Relaxed surfaces of Co3Ni2O8 (Imm2)

Miller indices refer to the conventional cell with roughly a = 5.6 Å, b = 5.6 Å, c = 8.0 Å. A slab's termination, or an adsorbate's site, needn't be the most stable one. Unless it was free, the lattice is the bulk crystal's, which may come from another functional.

A (001) slab (18 Co, 12 Ni and 48 O atoms), relaxed in r2SCAN with the first 26 atoms held:
78
Lattice="5.6333 0 0 0 11.2872 0 0 0 24.1674" pbc="T T F"
O 2.817 1.263 10.989
O 2.817 4.38 10.989
O 2.817 6.907 10.989
O 2.817 10.024 10.989
Co 1.378 0 11.116
Co 4.256 0 11.116
Co 1.378 5.644 11.116
Co 4.256 5.644 11.116
O 0 1.244 11.225
O 0 4.4 11.225
O 0 6.887 11.225
O 0 10.044 11.225
Co 2.817 2.822 12.072
Co 2.817 8.465 12.072
O 1.23 0 12.971
O 4.403 0 12.971
O 1.23 5.644 12.971
O 4.403 5.644 12.971
Ni 0 1.388 13.067
Ni 0 4.256 13.067
Ni 0 7.032 13.067
Ni 0 9.899 13.067
O 1.268 2.822 13.179
O 4.366 2.822 13.179
O 1.268 8.465 13.179
O 4.366 8.465 13.179
O 0 1.622 7.104
O 0 4.025 7.101
O 0 7.264 7.104
O 0 9.668 7.102
O 2.817 1.593 7.241
Co 1.399 2.823 7.23
Co 4.234 2.823 7.23
O 2.817 4.054 7.242
O 2.817 7.236 7.241
Co 1.399 8.467 7.23
Co 4.234 8.467 7.23
O 2.817 9.697 7.242
Co 0 0.001 8.004
Co 0 5.644 8.006
O 1.594 2.823 9.028
O 4.039 2.823 9.028
O 1.594 8.466 9.029
O 4.039 8.466 9.029
Ni 2.817 1.421 9.096
Ni 2.817 4.222 9.097
Ni 2.817 7.065 9.096
Ni 2.817 9.866 9.097
O 1.536 -0.001 9.186
O 4.098 -0.001 9.186
O 1.535 5.643 9.186
O 4.098 5.643 9.186
O 0 1.531 14.985
O 0 4.11 14.987
O 0 7.175 14.985
O 0 9.753 14.987
O 2.817 1.613 15.074
Co 1.449 2.822 15.079
Co 4.184 2.822 15.079
O 2.817 4.035 15.069
O 2.817 7.256 15.074
Co 1.449 8.465 15.079
Co 4.184 8.465 15.079
O 2.817 9.679 15.069
Co 0 5.642 16.172
Co 0 11.286 16.171
O 1.599 2.824 16.938
O 4.034 2.824 16.938
O 1.599 8.467 16.938
O 4.034 8.467 16.938
Ni 2.817 1.397 16.965
Ni 2.817 4.249 16.966
Ni 2.817 7.041 16.966
Ni 2.817 9.893 16.966
O 1.581 0.002 17.092
O 4.052 0.002 17.092
O 1.581 5.645 17.093
O 4.052 5.645 17.093

A (010) slab (24 Co, 16 Ni and 64 O atoms), relaxed in r2SCAN:
104
Lattice="9.7557 0 0 3.2261 9.2069 0 0 0 25.5681" pbc="T T F"
O 1.416 1.006 7.16
O 7.907 5.61 7.16
O 5.002 3.55 7.362
O 11.493 8.153 7.362
Co 0.07 0.051 7.453
Co 6.561 4.654 7.453
Co 2.474 1.755 8.474
Co 8.965 6.359 8.475
O 8.871 0.955 8.648
O 4.181 1.162 8.616
Ni 5.615 2.328 8.63
O 7.1 3.451 8.644
O 2.478 3.563 8.616
Ni 4.052 4.532 8.631
O 5.606 5.558 8.648
O 10.672 5.765 8.616
Ni 12.106 6.931 8.63
O 3.835 8.055 8.644
O 8.969 8.167 8.616
Ni 10.543 9.136 8.631
O 6.392 1.078 9.779
O 3.127 5.681 9.779
Co 11.318 4.567 9.92
Co 8.053 9.171 9.92
O 4.994 3.545 10.018
Co 6.47 4.588 10.03
O 11.485 8.148 10.018
Co 12.961 9.191 10.03
O 1.566 1.11 10.097
O 9.819 3.502 10.128
O 8.057 5.713 10.097
O 6.555 8.106 10.128
O 4.068 0.937 11.333
Co 7.319 1.729 11.346
O 2.232 3.528 11.332
O 10.559 5.54 11.333
Co 4.055 6.332 11.346
O 8.723 8.131 11.332
Ni 2.483 0.003 11.367
O 9.13 1.112 11.417
Ni 0.827 2.34 11.367
O 7.334 3.641 11.417
Ni 8.974 4.607 11.367
O 5.865 5.715 11.417
Ni 7.318 6.944 11.367
O 4.069 8.245 11.417
O 1.571 1.112 12.649
O 9.864 3.534 12.585
O 8.062 5.716 12.649
O 6.599 8.137 12.585
Co 4.885 0.003 12.71
Co 1.62 4.606 12.71
Co 0.007 0.003 12.858
O 6.449 1.112 12.92
Co 6.498 4.606 12.858
O 3.184 5.716 12.92
O 4.986 3.534 12.983
O 11.477 8.137 12.983
Ni 7.361 0.003 14.201
O 8.946 0.937 14.235
O 4.252 1.112 14.151
Co 2.441 1.729 14.222
Ni 5.705 2.34 14.201
O 7.11 3.528 14.236
O 2.456 3.641 14.152
Ni 4.096 4.607 14.201
O 5.681 5.54 14.235
O 10.743 5.715 14.151
Co 8.932 6.332 14.222
Ni 2.44 6.944 14.201
O 3.845 8.131 14.236
O 8.947 8.245 14.152
O 4.942 3.502 15.44
O 11.433 8.106 15.44
O 6.444 1.11 15.472
O 9.872 3.545 15.55
Co 11.348 4.588 15.538
O 3.179 5.713 15.472
O 6.607 8.148 15.55
Co 8.083 9.191 15.538
Co 6.44 4.567 15.648
Co 12.931 9.171 15.648
O 1.514 1.078 15.789
O 8.005 5.681 15.789
O 3.993 0.955 16.92
Ni 10.493 2.328 16.938
O 2.222 3.451 16.924
Ni 8.93 4.532 16.937
O 10.484 5.558 16.92
Ni 7.229 6.931 16.938
O 8.713 8.055 16.924
Ni 5.665 9.136 16.937
O 9.059 1.162 16.952
O 7.356 3.563 16.952
O 5.794 5.765 16.952
O 4.091 8.167 16.952
Co 7.352 1.755 17.094
Co 4.087 6.359 17.094
Co 4.948 0.051 18.115
Co 1.683 4.654 18.115
O 9.879 3.55 18.206
O 6.615 8.153 18.206
O 6.294 1.006 18.408
O 3.029 5.61 18.408

A (110) slab (18 Co, 12 Ni and 48 O atoms), relaxed in r2SCAN with the first 26 atoms held:
78
Lattice="5.6327 0 0 0.0232 11.2654 0 0 0 24.1958" pbc="T T F"
O 1.977 2.122 10.997
O 5.079 2.124 11.002
O 1.989 7.755 10.997
O 5.091 7.757 11.002
Co 0.715 0.682 11.123
Ni 0.72 3.553 11.117
Co 0.726 6.315 11.123
Ni 0.732 9.185 11.117
O 1.962 4.929 11.227
O 5.124 4.929 11.219
O 1.974 10.561 11.227
O 5.135 10.561 11.219
Co 3.523 2.134 12.098
Co 3.535 7.767 12.098
O 0.726 0.54 12.976
O 0.732 3.701 12.968
O 0.737 6.172 12.976
O 0.744 9.334 12.968
Ni 2.111 4.941 13.079
Co 4.981 4.94 13.073
Ni 2.122 10.573 13.079
Co 4.993 10.573 13.073
O 3.53 0.578 13.194
O 3.539 3.68 13.199
O 3.542 6.211 13.194
O 3.55 9.313 13.199
O 4.759 4.924 7.084
O 2.308 4.953 7.069
O 2.32 10.585 7.069
O 4.771 10.556 7.084
Ni 3.52 0.715 7.189
O 2.302 2.138 7.234
Ni 3.532 6.348 7.189
O 2.314 7.771 7.234
O 4.748 2.124 7.256
Co 3.52 3.564 7.258
O 4.76 7.756 7.256
Co 3.532 9.197 7.258
Co 0.705 4.915 8
Co 0.717 10.547 8
O 3.545 3.35 9.047
O 3.556 8.982 9.047
O 3.534 0.912 9.118
Co 2.155 2.116 9.1
Ni 4.917 2.115 9.107
O 3.546 6.544 9.119
Co 2.167 7.748 9.1
Ni 4.929 7.748 9.107
O 0.706 0.844 9.191
O 0.716 3.414 9.199
O 0.717 6.477 9.191
O 0.728 9.046 9.199
O 2.251 4.943 14.997
O 4.82 4.951 15.004
O 2.263 10.576 14.997
O 4.832 10.584 15.004
Ni 3.54 0.741 15.088
O 4.747 2.121 15.079
Co 3.546 3.503 15.098
Ni 3.552 6.373 15.088
O 4.758 7.754 15.079
Co 3.557 9.136 15.098
O 2.31 2.117 15.15
O 2.321 7.749 15.15
Co 0.745 4.961 16.191
Co 0.757 10.593 16.192
O 3.532 0.913 16.939
Co 2.094 2.145 16.939
O 3.543 6.545 16.939
Co 2.105 7.777 16.939
Ni 4.943 2.135 17.011
O 3.526 3.357 16.967
Ni 4.954 7.767 17.011
O 3.537 8.99 16.967
O 0.737 0.908 17.115
O 0.712 3.352 17.124
O 0.749 6.541 17.115
O 0.723 8.985 17.124

A (103) slab (18 Co, 12 Ni and 48 O atoms, net moment 5.4 μB), relaxed in r2SCAN with the first 31 atoms held:
78
Lattice="5.6333 0 0 -2.8167 9.3538 0 0 0 28.3541" pbc="T T F"
O 1.587 5.171 11.742
O 4.047 5.171 11.742
O 2.817 0.624 11.811
O 0 0.542 12.033
Co 0 8.107 12.129
Ni 2.817 6.386 12.419
Co 1.378 1.713 12.464
Co 4.256 1.713 12.464
O 2.817 2.911 12.886
O 0 2.793 13.091
O -1.549 7.636 13.13
O 1.549 7.636 13.13
Ni 2.817 8.981 13.639
O 1.23 0.925 14.142
O 4.403 0.925 14.142
O 2.817 5.732 14.212
O 0 5.649 14.434
Co 2.817 3.861 14.529
Ni 0 2.14 14.82
Co -1.378 6.821 14.865
Co 1.378 6.821 14.865
O 2.817 8.019 15.287
O 1.268 3.39 15.531
O 4.366 3.39 15.531
O 0 7.9 15.492
Ni 0 4.735 16.04
O -1.23 6.032 16.543
O 1.23 6.032 16.543
O 0 1.485 16.612
O 2.817 1.403 16.835
Co 2.817 8.968 16.93
O 2.817 9.123 7.128
O 0 9.04 7.17
Co 1.41 0.831 7.673
Co 4.224 0.831 7.673
Ni 0 5.565 7.704
O 0 2.004 8.061
O 2.817 1.905 8.245
O -1.325 6.79 8.334
O 1.325 6.79 8.334
Co 2.817 8.047 8.755
Ni 0 8.052 8.794
O -1.296 9.271 9.285
O 1.296 9.271 9.285
O 0 4.794 9.44
O 2.817 4.751 9.62
Co 0 2.897 9.685
Ni 2.817 1.267 10.024
Co -1.425 5.912 10.054
Co 1.425 5.912 10.054
O 0 7.122 10.482
O 2.817 7.054 10.607
O 1.521 2.563 10.752
O 4.113 2.563 10.752
Ni 2.817 3.864 11.242
Ni 0 7.239 17.213
Co 1.445 2.577 17.271
Co 4.188 2.577 17.271
O 0 3.8 17.716
O 2.817 3.661 17.772
O -1.25 8.49 17.902
O 1.25 8.49 17.902
Ni 2.817 0.474 18.458
O 1.589 1.784 18.941
O 4.045 1.784 18.941
O 0 6.559 18.969
O 2.817 6.537 19.123
Co 0 4.69 19.458
Ni 2.817 3.033 19.584
Co -1.451 7.708 19.677
Co 1.451 7.708 19.677
O 2.817 8.783 20.012
O 0 8.869 20.075
O 1.577 4.246 20.25
O 4.057 4.246 20.25
Ni 2.817 5.591 20.659
O -1.515 6.752 21.131
O 1.515 6.752 21.131
